Relaxed structures from a DFT study of these cases:
- the reaction Mo(NtBu)2(NMe2)2 → MoC12H30N4* (in which the surface's N-Si bond parts; Mo(NtBu)2(NMe2)2 = bis(tert-butylimido)bis(dimethylamido)molybdenum) on amorphous Si3N4 with 4.3 NH2 and 4.3 NH per nm²
- the reaction N-H* + Mo(NtBu)2(NMe2)2 → N-Mo(NtBu)(NHtBu)(NMe2)2* (Mo(NtBu)2(NMe2)2 = bis(tert-butylimido)bis(dimethylamido)molybdenum) on amorphous Si3N4 with 4.3 NH2 and 4.3 NH per nm²
- the reaction N-H* + Mo(NtBu)2(NMe2)2 → N-Mo(NtBu)2(NMe2)* + HNMe2 (Mo(NtBu)2(NMe2)2 = bis(tert-butylimido)bis(dimethylamido)molybdenum) on amorphous Si3N4 with 4.3 NH2 and 4.3 NH per nm²
- bis(tert-butylimido)bis(dimethylamido)molybdenum adsorbed on amorphous Si3N4 with 4.3 NH2 and 4.3 NH per nm²

They can include metastable forms and reference structures, such as a clean host or a free molecule. Learned potentials proposed many of the starting structures, and made any amorphous part.

A slab (C12H86MoN96Si62), relaxed in r2SCAN+rVV10 with the first 78 atoms held:
257
Lattice="14.8504 0 0 -0.2059 15.6823 0 0 0 32.5" pbc="T T F"
H 13.02 4.703 6
H 5.492 12.544 6
H 11.577 2.737 6.169
H 2.224 5.796 6.18
H 4.048 10.578 6.169
H 9.546 13.637 6.18
H 4.895 0.087 6.398
H 6.408 2.757 6.418
H 12.217 7.928 6.398
H 13.73 10.598 6.418
H 0.223 4.558 6.589
H 7.545 12.399 6.589
H 4.157 3.87 6.727
H 11.479 11.711 6.727
H 0.017 7.137 6.786
H 7.34 14.978 6.786
Si 12.192 3.86 6.898
Si 4.664 11.701 6.898
H 9.923 7.277 7.009
H 2.395 15.118 7.009
H 13.265 0.943 7.178
H 5.736 8.784 7.178
N 12.342 7.451 7.282
N 4.814 15.292 7.282
H 1.965 1.413 7.474
N 8.97 2.868 7.483
N 0.587 4.529 7.536
Si 2.178 5.07 7.478
H 9.287 9.254 7.474
N 1.441 10.709 7.483
N 7.909 12.37 7.536
Si 9.501 12.911 7.478
N 3.631 4.099 7.553
H 8.647 6.42 7.608
H 5.314 6.986 7.606
N 10.953 11.94 7.553
H 1.118 14.262 7.608
H 12.636 14.827 7.606
Si 7.124 2.7 7.714
N 10.98 4.927 7.706
Si 14.446 10.541 7.714
N 3.452 12.768 7.706
N 5.484 6.014 7.828
N 12.807 13.855 7.828
Si 10.975 6.671 7.867
Si 13.918 7.426 7.882
Si 3.447 14.512 7.867
Si 6.389 15.267 7.882
N 8.33 5.551 8.019
N 0.802 13.392 8.019
N 13.073 3.293 8.276
N 5.545 11.134 8.276
N 2.119 1.667 8.433
Si 9.514 4.366 8.401
N 9.441 9.508 8.433
Si 1.986 12.207 8.401
N 6.909 1.189 8.522
Si 13.011 1.568 8.501
N 14.232 9.03 8.522
Si 5.483 9.41 8.501
Si 4.238 5.205 8.708
Si 11.56 13.046 8.708
Si 14.318 4.451 8.774
Si 6.811 5.541 8.783
N 2.79 6.118 8.84
Si 6.79 12.292 8.774
Si 14.133 13.382 8.783
N 10.112 13.959 8.84
Si 9.845 1.893 8.914
N 6.641 3.792 8.904
Si 2.317 9.734 8.914
N 13.964 11.633 8.904
N 11.346 1.037 8.985
N 3.818 8.878 8.985
N 14.023 6.166 9.137
N 6.495 14.007 9.137
N 10.729 7.092 9.543
N 3.201 14.934 9.543
Si 3.141 1.029 9.625
N 14.39 1.173 9.553
Si 0.963 2.197 9.614
Si 10.449 8.865 9.636
N 6.86 8.99 9.584
Si 8.274 10.023 9.614
N 9.866 3.384 9.777
Si 2.899 7.548 9.836
N 2.328 11.234 9.788
Si 10.222 15.384 9.837
N 9.029 0.71 9.894
N 1.497 8.554 9.891
N 4.622 1.695 9.999
Si 5.549 3.104 10.043
N 0.437 3.789 10.006
N 11.938 9.521 9.993
Si 12.854 10.933 10.035
N 7.769 11.629 9.99
Si 7.382 1.085 10.211
Si 14.699 8.929 10.22
N 4.699 4.556 10.347
N 11.999 12.378 10.34
N 13.733 14.241 10.309
N 6.529 6.364 10.357
N 2.151 1.873 10.802
Si 13.793 6.344 10.825
N 9.444 9.683 10.808
Si 6.27 14.19 10.821
Si 14.512 0.042 10.889
Si 7.049 7.87 10.98
N 6.804 2.488 11.083
Si 11.004 6.269 11.102
N 14.094 10.328 11.105
Si 3.493 14.108 11.1
N 13.675 7.955 11.249
N 6.355 0.118 11.255
N 12.508 5.33 11.305
N 4.976 13.18 11.269
Si 10.17 3.416 11.435
Si 5.753 5.364 11.53
N 3.515 7.374 11.452
Si 2.648 11.264 11.45
Si 13.04 13.219 11.499
N 10.831 15.2 11.46
Si 4.921 1.019 11.611
Si 0.696 4.353 11.624
N 0.394 5.986 11.586
Si 12.235 8.844 11.613
Si 8.02 12.182 11.609
N 7.724 13.825 11.581
N 0.899 15.166 11.603
N 9.916 5.096 11.692
N 11.693 2.645 11.817
N 4.167 10.518 11.842
N 2.421 12.945 11.757
N 8.403 7.342 11.924
N 11.073 7.658 12.136
N 3.544 15.522 12.142
Si 2.69 2.678 12.25
N 2.305 4.34 12.232
N 9.62 12.146 12.233
N 13.691 0.763 12.256
Si 11.933 0.929 12.272
N 6.135 8.61 12.273
Si 4.399 8.8 12.273
Si 9.964 10.459 12.274
Si 12.699 3.952 12.392
N 7.156 4.716 12.444
Si 5.197 11.841 12.398
N 14.489 12.617 12.35
Si 0.989 13.643 12.412
N 9.096 2.667 12.534
Si 8.525 5.746 12.462
Si 3.109 5.934 12.528
H 0.556 6.481 12.459
N 1.545 10.491 12.508
Si -0.083 10.938 12.533
Si 10.416 13.733 12.536
H 7.836 14.299 12.469
N 4.341 2.354 12.572
Si 7.442 3.027 12.554
N 14.382 3.5 12.614
N 11.619 10.14 12.595
N 6.853 11.33 12.566
Si 2.137 0.135 12.83
N 4.757 5.671 12.898
N 12.07 13.482 12.888
Si 14.689 1.897 13.227
H 9.506 2.01 13.189
Si 9.635 7.932 13.193
Si 7.14 9.746 13.212
H 1.964 9.938 13.248
N 1.616 1.721 13.306
N 8.879 9.547 13.329
H 12.154 10.578 13.333
H 4.767 2.551 13.471
H 5.07 5.182 13.725
H 12.415 13.041 13.728
N 2.12 6.491 13.815
N 11.351 0.898 13.913
N 3.803 8.757 13.914
N 9.483 14.273 13.866
N 1.457 14.501 13.87
H 6.783 1.282 13.987
N 6.748 2.296 13.971
N 12.043 4.372 13.959
N 9.259 6.298 13.997
N 4.763 12.452 13.952
H 3.858 12.896 14.026
H 10.144 5.77 14.065
N 14.061 10.478 14.052
H 2.234 7.417 14.199
H 9.422 15.23 14.172
H 12.557 8.328 14.266
H 8.873 13.634 14.348
H 11.44 3.662 14.357
H 1.716 5.818 14.446
H 4.104 7.913 14.393
H 4.255 9.517 14.419
H 14.215 9.533 14.382
H 11.283 15.68 14.361
H 11.921 1.549 14.454
H 11.997 6.679 14.532
H 2.022 14.124 14.617
H 12.729 4.619 14.66
H 4.93 11.838 14.738
N 14.049 1.773 14.832
N 6.458 9.765 14.812
H 14.29 11.119 14.801
H 7.103 2.637 14.853
H 6.752 4.913 14.948
C 11.956 7.693 14.922
N 10.572 8.192 14.964
H 11.299 10.181 15.147
H 14.069 0.818 15.175
H 9.104 3.544 15.17
H 6.557 8.87 15.284
H 6.97 10.43 15.384
H 14.555 2.344 15.499
C 10.604 9.497 15.645
H 9.613 9.939 15.65
H 12.39 7.712 15.925
C 6.893 5.027 16.033
C 8.96 3.816 16.23
Mo 9.316 6.781 16.196
H 6.391 5.946 16.338
N 8.288 5.081 16.409
H 6.399 4.175 16.527
H 8.383 3.004 16.701
H 9.948 3.846 16.693
H 10.949 9.363 16.677
H 13.227 5.768 16.799
N 8.14 7.883 16.918
H 12.318 4.276 17.102
H 5.697 9.041 17.218
N 10.629 6.355 17.267
H 7.784 10.532 17.366
C 12.731 5.173 17.568
H 5.715 7.444 17.988
H 12.71 7.866 18.119
C 6.075 8.471 18.067
C 7.609 8.497 18.122
C 11.618 5.989 18.243
C 8.102 9.944 18.228
H 13.478 4.866 18.304
H 9.191 9.973 18.279
H 10.496 4.245 18.892
C 12.213 7.254 18.874
H 5.663 8.908 18.98
H 7.697 10.411 19.129
C 10.948 5.136 19.33
H 7.78 6.663 19.259
C 8.08 7.708 19.347
H 11.43 7.853 19.339
H 9.167 7.744 19.414
H 12.946 6.985 19.638
H 10.164 5.703 19.831
H 11.688 4.825 20.071
H 7.654 8.128 20.261

A slab (C12H86MoN96Si62), relaxed in r2SCAN+rVV10 with the first 78 atoms held:
257
Lattice="14.8504 0 0 -0.2059 15.6823 0 0 0 32.5" pbc="T T F"
H 13.02 4.703 6
H 5.492 12.544 6
H 11.577 2.737 6.169
H 2.224 5.796 6.18
H 4.048 10.578 6.169
H 9.546 13.637 6.18
H 4.895 0.087 6.398
H 6.408 2.757 6.418
H 12.217 7.928 6.398
H 13.73 10.598 6.418
H 0.223 4.558 6.589
H 7.545 12.399 6.589
H 4.157 3.87 6.727
H 11.479 11.711 6.727
H 0.017 7.137 6.786
H 7.34 14.978 6.786
Si 12.192 3.86 6.898
Si 4.664 11.701 6.898
H 9.923 7.277 7.009
H 2.395 15.118 7.009
H 13.265 0.943 7.178
H 5.736 8.784 7.178
N 12.342 7.451 7.282
N 4.814 15.292 7.282
H 1.965 1.413 7.474
N 8.97 2.868 7.483
N 0.587 4.529 7.536
Si 2.178 5.07 7.478
H 9.287 9.254 7.474
N 1.441 10.709 7.483
N 7.909 12.37 7.536
Si 9.501 12.911 7.478
N 3.631 4.099 7.553
H 8.647 6.42 7.608
H 5.314 6.986 7.606
N 10.953 11.94 7.553
H 1.118 14.262 7.608
H 12.636 14.827 7.606
Si 7.124 2.7 7.714
N 10.98 4.927 7.706
Si 14.446 10.541 7.714
N 3.452 12.768 7.706
N 5.484 6.014 7.828
N 12.807 13.855 7.828
Si 10.975 6.671 7.867
Si 13.918 7.426 7.882
Si 3.447 14.512 7.867
Si 6.389 15.267 7.882
N 8.33 5.551 8.019
N 0.802 13.392 8.019
N 13.073 3.293 8.276
N 5.545 11.134 8.276
N 2.119 1.667 8.433
Si 9.514 4.366 8.401
N 9.441 9.508 8.433
Si 1.986 12.207 8.401
N 6.909 1.189 8.522
Si 13.011 1.568 8.501
N 14.232 9.03 8.522
Si 5.483 9.41 8.501
Si 4.238 5.205 8.708
Si 11.56 13.046 8.708
Si 14.318 4.451 8.774
Si 6.811 5.541 8.783
N 2.79 6.118 8.84
Si 6.79 12.292 8.774
Si 14.133 13.382 8.783
N 10.112 13.959 8.84
Si 9.845 1.893 8.914
N 6.641 3.792 8.904
Si 2.317 9.734 8.914
N 13.964 11.633 8.904
N 11.346 1.037 8.985
N 3.818 8.878 8.985
N 14.023 6.166 9.137
N 6.495 14.007 9.137
N 10.729 7.092 9.543
N 3.201 14.934 9.543
Si 3.139 1.027 9.628
N 14.389 1.168 9.559
Si 0.963 2.195 9.615
Si 10.46 8.866 9.629
N 6.859 9.007 9.561
Si 8.284 10.033 9.616
N 9.864 3.391 9.786
Si 2.901 7.545 9.838
N 2.335 11.232 9.788
Si 10.224 15.386 9.837
N 9.028 0.709 9.89
N 1.499 8.55 9.891
N 4.623 1.684 9.999
Si 5.542 3.096 10.039
N 0.447 3.791 9.997
N 11.944 9.526 10
Si 12.865 10.936 10.039
N 7.774 11.632 9.993
Si 7.382 1.086 10.216
Si 14.704 8.925 10.217
N 4.677 4.534 10.345
N 6.421 6.382 10.319
N 12.001 12.376 10.344
N 13.743 14.228 10.315
N 2.149 1.868 10.807
Si 13.794 6.343 10.823
N 9.469 9.705 10.81
Si 6.271 14.187 10.822
Si 14.518 0.032 10.894
Si 6.988 7.87 10.898
N 6.79 2.486 11.093
Si 11.016 6.257 11.098
N 14.111 10.324 11.095
Si 3.494 14.101 11.1
N 6.358 0.114 11.255
N 12.503 5.324 11.266
N 13.677 7.953 11.255
N 4.98 13.168 11.268
Si 10.185 3.413 11.449
Si 5.721 5.366 11.515
N 3.516 7.37 11.459
Si 2.658 11.257 11.451
Si 13.044 13.211 11.51
N 10.841 15.208 11.456
Si 4.927 1.015 11.616
Si 0.701 4.342 11.621
N 0.388 5.976 11.594
N 8.428 7.304 11.616
Si 12.246 8.853 11.615
Si 8.029 12.185 11.615
N 7.719 13.82 11.588
N 0.902 15.15 11.613
N 11.712 2.656 11.829
N 9.947 5.091 11.757
N 4.184 10.504 11.836
N 2.427 12.935 11.76
N 11.072 7.67 12.138
N 3.548 15.514 12.142
N 2.306 4.332 12.24
N 9.631 12.171 12.239
N 13.695 0.746 12.263
Si 11.943 0.943 12.268
Si 2.69 2.666 12.261
N 6.163 8.586 12.266
Si 4.411 8.787 12.275
Si 10.012 10.504 12.264
Si 12.731 3.983 12.398
N 7.161 4.75 12.39
Si 8.518 5.78 12.434
Si 5.211 11.828 12.397
N 14.487 12.595 12.373
Si 0.992 13.625 12.424
N 9.083 2.64 12.505
Si 7.447 3.064 12.543
Si 3.101 5.925 12.542
H 0.528 6.463 12.473
N 1.557 10.491 12.513
Si -0.08 10.912 12.539
Si 10.427 13.764 12.54
H 7.854 14.305 12.468
N 4.34 2.339 12.583
N 14.396 3.467 12.582
N 11.658 10.171 12.591
N 6.874 11.31 12.571
Si 2.143 0.119 12.839
Si 9.462 7.959 12.839
N 4.753 5.664 12.902
N 12.078 13.502 12.898
Si 14.694 1.885 13.221
H 9.498 2.053 13.219
Si 7.161 9.73 13.218
H 1.968 9.906 13.232
N 1.619 1.704 13.315
N 8.938 9.544 13.32
H 12.126 10.442 13.45
H 4.795 2.588 13.455
H 5.083 5.18 13.724
H 12.408 13.017 13.72
N 2.129 6.478 13.837
N 9.461 14.315 13.84
N 11.352 0.908 13.907
N 12.278 4.595 13.933
N 8.993 6.648 13.881
N 3.81 8.756 13.91
N 1.466 14.484 13.878
N 6.754 2.484 14.028
H 11.414 5.117 13.998
N 14.071 10.35 14.029
N 4.789 12.428 13.955
H 3.88 12.855 14.058
H 6.87 1.498 14.232
H 2.184 7.416 14.2
H 14.173 9.364 14.236
H 9.5 15.257 14.197
H 11.6 0.053 14.395
H 11.812 1.66 14.415
H 1.633 5.821 14.416
H 4.072 7.914 14.412
H 4.224 9.531 14.421
H 8.933 13.665 14.396
H 12.61 7.366 14.569
H 2.026 14.108 14.628
H 9.485 6.313 14.699
H 5.011 11.837 14.745
N 14.038 1.829 14.826
H 7.029 3.013 14.846
H 12.418 4.042 14.767
N 6.494 9.703 14.817
H 14.365 10.877 14.842
H 13.977 0.888 15.197
H 6.391 8.771 15.202
H 9.952 2.651 15.337
H 14.585 2.379 15.48
H 11.243 7.938 15.545
H 7.062 10.233 15.468
H 14.181 5.753 15.561
C 12.285 7.621 15.588
H 9.168 4.202 15.674
H 7.369 6.75 15.896
H 12.884 8.475 15.943
C 9.633 3.331 16.135
H 8.879 8.79 16.227
N 12.441 6.486 16.47
C 13.82 6.056 16.555
H 8.869 2.806 16.733
H 11.808 1.908 16.778
H 14.468 6.862 16.934
N 10.757 3.726 16.963
C 7.211 6.726 16.977
H 13.921 5.201 17.229
H 6.333 7.326 17.233
H 7.018 5.695 17.279
N 9.589 6.473 17.316
C 8.723 8.715 17.305
C 11.415 2.578 17.555
Mo 11.082 5.581 17.56
H 7.878 9.349 17.587
C 8.449 7.262 17.711
H 9.616 9.083 17.815
H 10.717 1.995 18.175
H 12.247 2.893 18.183
N 11.652 5.506 19.218
C 8.244 7.165 19.224
H 8.088 6.126 19.518
H 7.376 7.752 19.533
H 9.125 7.539 19.747
H 14.116 5.299 20.213
H 13.014 7.575 20.193
C 12.018 5.693 20.594
H 13.18 3.862 20.654
H 11.318 7.743 20.666
C 13.32 4.924 20.858
C 12.237 7.187 20.854
H 10.731 4.098 21.294
H 9.974 5.696 21.311
C 10.903 5.156 21.497
H 13.63 5.04 21.899
H 12.541 7.355 21.891
H 11.171 5.271 22.55

A slab (C12H86MoN96Si62), relaxed in r2SCAN+rVV10 with the first 78 atoms held:
257
Lattice="14.8504 0 0 -0.2059 15.6823 0 0 0 32.5" pbc="T T F"
H 13.02 4.703 6
H 5.492 12.544 6
H 11.577 2.737 6.169
H 2.224 5.796 6.18
H 4.048 10.578 6.169
H 9.546 13.637 6.18
H 4.895 0.087 6.398
H 6.408 2.757 6.418
H 12.217 7.928 6.398
H 13.73 10.598 6.418
H 0.223 4.558 6.589
H 7.545 12.399 6.589
H 4.157 3.87 6.727
H 11.479 11.711 6.727
H 0.017 7.137 6.786
H 7.34 14.978 6.786
Si 12.192 3.86 6.898
Si 4.664 11.701 6.898
H 9.923 7.277 7.009
H 2.395 15.118 7.009
H 13.265 0.943 7.178
H 5.736 8.784 7.178
N 12.342 7.451 7.282
N 4.814 15.292 7.282
H 1.965 1.413 7.474
N 8.97 2.868 7.483
N 0.587 4.529 7.536
Si 2.178 5.07 7.478
H 9.287 9.254 7.474
N 1.441 10.709 7.483
N 7.909 12.37 7.536
Si 9.501 12.911 7.478
N 3.631 4.099 7.553
H 8.647 6.42 7.608
H 5.314 6.986 7.606
N 10.953 11.94 7.553
H 1.118 14.262 7.608
H 12.636 14.827 7.606
Si 7.124 2.7 7.714
N 10.98 4.927 7.706
Si 14.446 10.541 7.714
N 3.452 12.768 7.706
N 5.484 6.014 7.828
N 12.807 13.855 7.828
Si 10.975 6.671 7.867
Si 13.918 7.426 7.882
Si 3.447 14.512 7.867
Si 6.389 15.267 7.882
N 8.33 5.551 8.019
N 0.802 13.392 8.019
N 13.073 3.293 8.276
N 5.545 11.134 8.276
N 2.119 1.667 8.433
Si 9.514 4.366 8.401
N 9.441 9.508 8.433
Si 1.986 12.207 8.401
N 6.909 1.189 8.522
Si 13.011 1.568 8.501
N 14.232 9.03 8.522
Si 5.483 9.41 8.501
Si 4.238 5.205 8.708
Si 11.56 13.046 8.708
Si 14.318 4.451 8.774
Si 6.811 5.541 8.783
N 2.79 6.118 8.84
Si 6.79 12.292 8.774
Si 14.133 13.382 8.783
N 10.112 13.959 8.84
Si 9.845 1.893 8.914
N 6.641 3.792 8.904
Si 2.317 9.734 8.914
N 13.964 11.633 8.904
N 11.346 1.037 8.985
N 3.818 8.878 8.985
N 14.023 6.166 9.137
N 6.495 14.007 9.137
N 10.729 7.092 9.543
N 3.201 14.934 9.543
Si 3.14 1.028 9.63
N 14.388 1.168 9.56
Si 0.962 2.193 9.615
Si 10.461 8.867 9.628
N 6.861 9.014 9.559
Si 8.286 10.038 9.616
N 9.861 3.391 9.788
Si 2.902 7.545 9.835
N 2.33 11.232 9.786
Si 10.224 15.387 9.838
N 9.027 0.707 9.887
N 1.5 8.55 9.892
N 4.621 1.688 10.007
Si 5.547 3.097 10.043
N 0.449 3.791 9.995
N 11.946 9.523 9.998
Si 12.865 10.935 10.039
N 7.77 11.635 9.999
Si 7.384 1.089 10.219
Si 14.704 8.925 10.216
N 4.677 4.535 10.341
N 6.414 6.394 10.31
N 12 12.374 10.343
N 13.743 14.227 10.316
N 2.146 1.866 10.809
Si 13.794 6.343 10.822
N 9.472 9.71 10.807
Si 6.272 14.186 10.823
Si 14.513 0.032 10.896
Si 6.987 7.876 10.893
N 6.792 2.487 11.097
Si 11.017 6.255 11.102
N 14.113 10.323 11.094
Si 3.497 14.102 11.104
N 6.359 0.112 11.252
N 12.505 5.323 11.267
N 13.68 7.952 11.255
N 4.983 13.167 11.279
Si 2.655 11.256 11.446
Si 10.176 3.41 11.452
Si 5.719 5.375 11.503
N 3.516 7.367 11.455
Si 13.044 13.209 11.51
N 10.84 15.21 11.459
Si 4.935 1.018 11.621
Si 0.703 4.339 11.618
N 0.39 5.974 11.592
N 8.428 7.311 11.61
Si 12.247 8.852 11.615
Si 8.027 12.184 11.623
N 7.717 13.819 11.597
N 0.9 15.151 11.614
N 11.707 2.664 11.838
N 9.95 5.09 11.767
N 4.182 10.493 11.811
N 2.428 12.935 11.759
N 11.073 7.67 12.141
N 3.552 15.514 12.147
N 2.307 4.329 12.239
N 9.631 12.171 12.242
N 13.689 0.746 12.265
Si 11.936 0.947 12.275
Si 2.691 2.662 12.261
N 6.162 8.588 12.263
Si 4.41 8.783 12.267
Si 10.014 10.505 12.262
Si 12.738 3.983 12.395
N 7.157 4.76 12.362
Si 8.512 5.786 12.425
Si 5.205 11.809 12.388
N 14.488 12.593 12.373
Si 0.99 13.624 12.423
N 9.074 2.622 12.5
Si 3.101 5.922 12.538
H 0.517 6.464 12.47
N 1.559 10.497 12.519
Si -0.081 10.909 12.54
Si 10.428 13.764 12.544
H 7.842 14.314 12.472
N 4.341 2.342 12.589
Si 7.444 3.078 12.555
N 14.401 3.461 12.578
N 11.662 10.175 12.584
N 6.87 11.308 12.585
Si 2.144 0.116 12.84
Si 9.463 7.959 12.839
N 4.753 5.669 12.894
N 12.079 13.501 12.896
Si 14.695 1.879 13.224
Si 7.167 9.721 13.224
H 1.972 9.896 13.225
N 1.623 1.701 13.321
H 9.507 2.116 13.266
N 8.941 9.545 13.315
H 12.123 10.444 13.447
H 4.763 2.528 13.491
H 5.084 5.159 13.7
H 12.411 13.027 13.724
N 11.33 0.928 13.905
N 2.152 6.464 13.854
N 8.986 6.647 13.877
N 3.799 8.761 13.898
N 9.489 14.307 13.863
N 1.465 14.479 13.877
N 12.332 4.583 13.958
N 14.068 10.342 14.029
N 4.74 12.345 13.961
N 6.786 2.573 14.054
H 11.413 4.984 14.082
H 3.793 12.685 14.057
H 2.139 7.418 14.176
H 14.147 9.351 14.222
H 9.453 15.269 14.162
H 11.544 0.085 14.426
H 11.732 1.704 14.421
H 1.55 5.83 14.353
H 4.029 7.912 14.405
H 4.215 9.527 14.419
H 8.882 13.681 14.364
H 7.032 1.701 14.495
H 5.905 15.564 14.536
H 9.535 6.265 14.632
H 2.032 14.102 14.622
H 12.586 3.996 14.74
H 4.981 11.717 14.718
N 14.054 1.811 14.835
H 6.51 3.25 14.754
N 6.521 9.646 14.833
H 14.381 10.852 14.845
H 3.512 4.118 15.036
H 13.894 0.863 15.154
H 6.376 8.695 15.151
H 6.343 13.994 15.168
H 9.055 3.955 15.428
C 6.332 15.06 15.406
H 14.669 2.258 15.504
H 7.132 10.099 15.504
H 3.634 15.53 15.545
H 7.353 15.41 15.574
H 5.02 5.859 15.716
H 3.593 2.518 15.803
H 9.041 1.52 15.9
C 3.678 3.589 15.985
H 3.965 13.878 16.096
H 10.623 4.127 16.246
C 9.539 4.142 16.39
C 4.023 14.933 16.372
N 4.98 3.914 16.539
H 2.86 3.891 16.658
H 9.244 5.131 16.745
C 5.188 5.345 16.674
C 5.48 15.32 16.652
H 10.581 1.593 16.765
C 9.498 1.684 16.878
N 5.708 1.033 17.006
H 6.209 5.55 16.998
H 3.403 15.109 17.253
C 9.125 3.07 17.405
H 4.495 5.79 17.403
H 9.147 0.91 17.563
Mo 6.026 2.639 17.635
N 7.704 3.171 17.618
H 5.979 13.439 17.608
C 6.024 14.508 17.832
H 7.062 14.781 18.03
H 10.902 3.283 18.631
C 9.818 3.325 18.75
H 5.438 14.705 18.732
H 3.775 1.479 19.126
H 9.548 4.309 19.135
H 9.516 2.571 19.479
N 5.458 2.675 19.514
C 4.297 1.934 19.968
H 7.048 3.82 20.25
H 3.593 2.593 20.492
C 6.175 3.285 20.615
H 4.587 1.136 20.667
H 5.531 3.993 21.155
H 6.504 2.525 21.339

A slab (H56N92Si62), relaxed in r2SCAN+rVV10 with the first 78 atoms held:
210
Lattice="14.8504 0 0 -0.2059 15.6823 0 0 0 32.5" pbc="T T F"
H 13.02 4.703 6
H 5.492 12.544 6
H 11.577 2.737 6.169
H 2.224 5.796 6.18
H 4.048 10.578 6.169
H 9.546 13.637 6.18
H 4.895 0.087 6.398
H 6.408 2.757 6.418
H 12.217 7.928 6.398
H 13.73 10.598 6.418
H 0.223 4.558 6.589
H 7.545 12.399 6.589
H 4.157 3.87 6.727
H 11.479 11.711 6.727
H 0.017 7.137 6.786
H 7.34 14.978 6.786
Si 12.192 3.86 6.898
Si 4.664 11.701 6.898
H 9.923 7.277 7.009
H 2.395 15.118 7.009
H 13.265 0.943 7.178
H 5.736 8.784 7.178
N 12.342 7.451 7.282
N 4.814 15.292 7.282
H 1.965 1.413 7.474
N 8.97 2.868 7.483
N 0.587 4.529 7.536
Si 2.178 5.07 7.478
H 9.287 9.254 7.474
N 1.441 10.709 7.483
N 7.909 12.37 7.536
Si 9.501 12.911 7.478
N 3.631 4.099 7.553
H 8.647 6.42 7.608
H 5.314 6.986 7.606
N 10.953 11.94 7.553
H 1.118 14.262 7.608
H 12.636 14.827 7.606
Si 7.124 2.7 7.714
N 10.98 4.927 7.706
Si 14.446 10.541 7.714
N 3.452 12.768 7.706
N 5.484 6.014 7.828
N 12.807 13.855 7.828
Si 10.975 6.671 7.867
Si 13.918 7.426 7.882
Si 3.447 14.512 7.867
Si 6.389 15.267 7.882
N 8.33 5.551 8.019
N 0.802 13.392 8.019
N 13.073 3.293 8.276
N 5.545 11.134 8.276
N 2.119 1.667 8.433
Si 9.514 4.366 8.401
N 9.441 9.508 8.433
Si 1.986 12.207 8.401
N 6.909 1.189 8.522
Si 13.011 1.568 8.501
N 14.232 9.03 8.522
Si 5.483 9.41 8.501
Si 4.238 5.205 8.708
Si 11.56 13.046 8.708
Si 14.318 4.451 8.774
Si 6.811 5.541 8.783
N 2.79 6.118 8.84
Si 6.79 12.292 8.774
Si 14.133 13.382 8.783
N 10.112 13.959 8.84
Si 9.845 1.893 8.914
N 6.641 3.792 8.904
Si 2.317 9.734 8.914
N 13.964 11.633 8.904
N 11.346 1.037 8.985
N 3.818 8.878 8.985
N 14.023 6.166 9.137
N 6.495 14.007 9.137
N 10.729 7.092 9.543
N 3.201 14.934 9.543
Si 3.139 1.027 9.628
N 14.388 1.168 9.56
Si 0.962 2.194 9.615
Si 10.461 8.867 9.628
N 6.86 9.009 9.56
Si 8.284 10.034 9.616
N 9.862 3.391 9.788
Si 2.902 7.545 9.838
N 2.334 11.232 9.788
Si 10.224 15.386 9.838
N 9.028 0.709 9.89
N 1.5 8.55 9.891
N 4.623 1.684 9.999
Si 5.543 3.095 10.04
N 0.448 3.791 9.996
N 11.945 9.524 9.998
Si 12.865 10.936 10.039
N 7.771 11.632 9.996
Si 7.382 1.085 10.216
Si 14.704 8.925 10.216
N 4.678 4.534 10.344
N 6.42 6.385 10.316
N 12 12.375 10.343
N 13.742 14.227 10.316
N 2.148 1.867 10.807
Si 13.797 6.343 10.822
N 9.471 9.707 10.807
Si 6.27 14.185 10.823
Si 14.514 0.032 10.897
Si 6.985 7.873 10.897
N 6.791 2.484 11.094
Si 11.021 6.259 11.101
N 14.111 10.324 11.094
Si 3.494 14.101 11.1
N 6.357 0.112 11.254
N 12.507 5.325 11.268
N 13.679 7.953 11.254
N 4.98 13.166 11.269
Si 10.184 3.416 11.451
Si 5.72 5.369 11.511
N 3.517 7.37 11.458
Si 2.657 11.259 11.451
Si 13.044 13.21 11.511
N 10.839 15.211 11.458
Si 4.927 1.013 11.616
Si 0.705 4.341 11.619
N 0.392 5.976 11.591
N 8.426 7.309 11.617
Si 12.248 8.854 11.614
Si 8.027 12.182 11.619
N 7.716 13.817 11.591
N 0.898 15.151 11.616
N 11.711 2.663 11.835
N 9.952 5.094 11.76
N 4.183 10.505 11.833
N 2.425 12.937 11.759
N 11.074 7.672 12.141
N 3.547 15.513 12.142
N 2.308 4.33 12.238
N 9.631 12.171 12.238
N 13.69 0.747 12.265
Si 11.939 0.947 12.275
Si 2.692 2.664 12.261
N 6.161 8.588 12.265
Si 4.41 8.789 12.274
Si 10.013 10.505 12.261
Si 12.739 3.984 12.398
N 7.162 4.753 12.378
Si 8.517 5.783 12.427
Si 5.21 11.825 12.398
N 14.486 12.594 12.376
Si 0.99 13.625 12.425
N 9.084 2.648 12.514
Si 7.447 3.069 12.541
Si 3.103 5.924 12.541
H 0.525 6.463 12.47
N 1.557 10.496 12.518
Si -0.082 10.91 12.54
Si 10.426 13.764 12.541
H 7.851 14.303 12.47
N 4.341 2.338 12.583
N 14.401 3.465 12.579
N 11.662 10.177 12.584
N 6.873 11.306 12.579
Si 2.143 0.118 12.84
Si 9.465 7.959 12.841
N 4.754 5.664 12.898
N 12.077 13.503 12.898
Si 14.695 1.883 13.222
H 9.5 2.065 13.232
Si 7.166 9.723 13.223
H 1.969 9.901 13.227
N 1.621 1.704 13.316
N 8.942 9.544 13.316
H 12.122 10.445 13.447
H 4.797 2.588 13.454
H 5.082 5.178 13.72
H 12.407 13.017 13.719
N 2.143 6.469 13.846
N 9.461 14.313 13.841
N 11.335 0.919 13.908
N 8.996 6.641 13.88
N 3.803 8.763 13.906
N 1.468 14.483 13.879
N 6.75 2.503 14.032
N 12.318 4.582 13.957
N 14.067 10.339 14.027
N 4.788 12.419 13.958
H 11.405 5 14.067
H 3.873 12.831 14.071
H 2.159 7.416 14.188
H 14.137 9.345 14.211
H 9.493 15.257 14.192
H 6.879 1.523 14.253
H 11.583 0.075 14.412
H 11.748 1.692 14.423
H 1.591 5.823 14.384
H 4.046 7.918 14.413
H 4.213 9.536 14.422
H 8.93 13.663 14.396
H 9.558 6.265 14.629
H 2.031 14.106 14.627
H 12.558 4.002 14.749
H 5.034 11.839 14.748
N 14.049 1.818 14.83
H 7.015 3.051 14.84
N 6.52 9.658 14.83
H 14.392 10.837 14.847
H 13.921 0.871 15.167
H 6.385 8.71 15.163
H 14.643 2.299 15.496
H 7.117 10.132 15.498
